Relaxed crystal structures

Pt3Te4 (R-3m), relaxed in PBE:
{"group": "R-3m", "cell": {"a": 4.045, "c": 36.57}, "sites": [["Pt", "3a", 0, 0, 0], ["Pt", "6c", 0, 0, 0.1466], ["Te", "6c", 0, 0, 0.2956], ["Te", "6c", 0, 0, 0.4466]]}

PbBi2Te4 (R-3m), relaxed in PBE:
{"group": "R-3m", "cell": {"a": 4.501, "c": 43.067}, "sites": [["Pb", "3a", 0, 0, 0], ["Bi", "6c", 0, 0, 0.4263], ["Te", "6c", 0, 0, 0.132], ["Te", "6c", 0, 0, 0.2876]]}

Sn4P3 (R-3m), relaxed in PBE:
{"group": "R-3m", "cell": {"a": 4.016, "c": 35.955}, "sites": [["P", "3a", 0, 0, 0], ["P", "6c", 0, 0, 0.4287], ["Sn", "6c", 0, 0, 0.133], ["Sn", "6c", 0, 0, 0.29]]}

CaCu4P2 (R-3m), relaxed in PBE:
{"group": "R-3m", "cell": {"a": 4.033, "c": 22.452}, "sites": [["Ca", "3a", 0, 0, 0], ["Cu", "6c", 0, 0, 0.4305], ["Cu", "6c", 0, 0, 0.1446], ["P", "6c", 0, 0, 0.2497]]}

CaLa2P2Cl2 (R-3m), relaxed in PBE:
{"group": "R-3m", "cell": {"a": 4.281, "c": 40.808}, "sites": [["Ca", "3a", 0, 0, 0], ["La", "6c", 0, 0, 0.4132], ["Cl", "6c", 0, 0, 0.1203], ["P", "6c", 0, 0, 0.2904]]}

Ca2ZrP2Cl2 (R-3m), relaxed in PBE:
{"group": "R-3m", "cell": {"a": 3.922, "c": 40.489}, "sites": [["Zr", "3a", 0, 0, 0], ["Ca", "6c", 0, 0, 0.4147], ["Cl", "6c", 0, 0, 0.1182], ["P", "6c", 0, 0, 0.2972]]}

Ca2SnP2Cl2 (R-3m), relaxed in PBE:
{"group": "R-3m", "cell": {"a": 3.991, "c": 40.554}, "sites": [["Sn", "3a", 0, 0, 0], ["Ca", "6c", 0, 0, 0.4159], ["Cl", "6c", 0, 0, 0.1184], ["P", "6c", 0, 0, 0.2967]]}

La2CCl2 (P-3m1), no spin, relaxed in PBE:
{"group": "P-3m1", "cell": {"a": 4.025, "c": 10.281}, "sites": [["C", "1a", 0, 0, 0], ["La", "2d", "1/3", "2/3", 0.1428], ["Cl", "2d", "2/3", "1/3", 0.3157]]}

Li2La2CS2 (R-3m), relaxed in PBE:
{"group": "R-3m", "cell": {"a": 4.003, "c": 30.508}, "sites": [["C", "3a", 0, 0, 0], ["La", "6c", 0, 0, 0.3815], ["Li", "6c", 0, 0, 0.1394], ["S", "6c", 0, 0, 0.2208]]}

Li2Sm2CS2 (R-3m), relaxed in PBE:
{"group": "R-3m", "cell": {"a": 3.867, "c": 29.697}, "sites": [["C", "3a", 0, 0, 0], ["Sm", "6c", 0, 0, 0.3802], ["Li", "6c", 0, 0, 0.1385], ["S", "6c", 0, 0, 0.2229]]}

Li2Nd2CS2 (R-3m), relaxed in PBE:
{"group": "R-3m", "cell": {"a": 3.918, "c": 30.023}, "sites": [["C", "3a", 0, 0, 0], ["Nd", "6c", 0, 0, 0.3808], ["Li", "6c", 0, 0, 0.1388], ["S", "6c", 0, 0, 0.2219]]}

Y2ZrC2Cl2 (R-3m), relaxed in PBE:
{"group": "R-3m", "cell": {"a": 3.551, "c": 39.202}, "sites": [["Zr", "3a", 0, 0, 0], ["Y", "6c", 0, 0, 0.4024], ["Cl", "6c", 0, 0, 0.1152], ["C", "6c", 0, 0, 0.2992]]}

Sr2Cu2S3 (R-3m), no spin, relaxed in PBE:
{"group": "R-3m", "cell": {"a": 4.086, "c": 30.932}, "sites": [["S", "3a", 0, 0, 0], ["Sr", "6c", 0, 0, 0.3917], ["Cu", "6c", 0, 0, 0.1393], ["S", "6c", 0, 0, 0.2162]]}

Ba2ZrP2Cl2 (R-3m), no spin, relaxed in PBE:
{"group": "R-3m", "cell": {"a": 4.198, "c": 42.825}, "sites": [["Zr", "3a", 0, 0, 0], ["Ba", "6c", 0, 0, 0.4151], ["Cl", "6c", 0, 0, 0.1226], ["P", "6c", 0, 0, 0.3018]]}
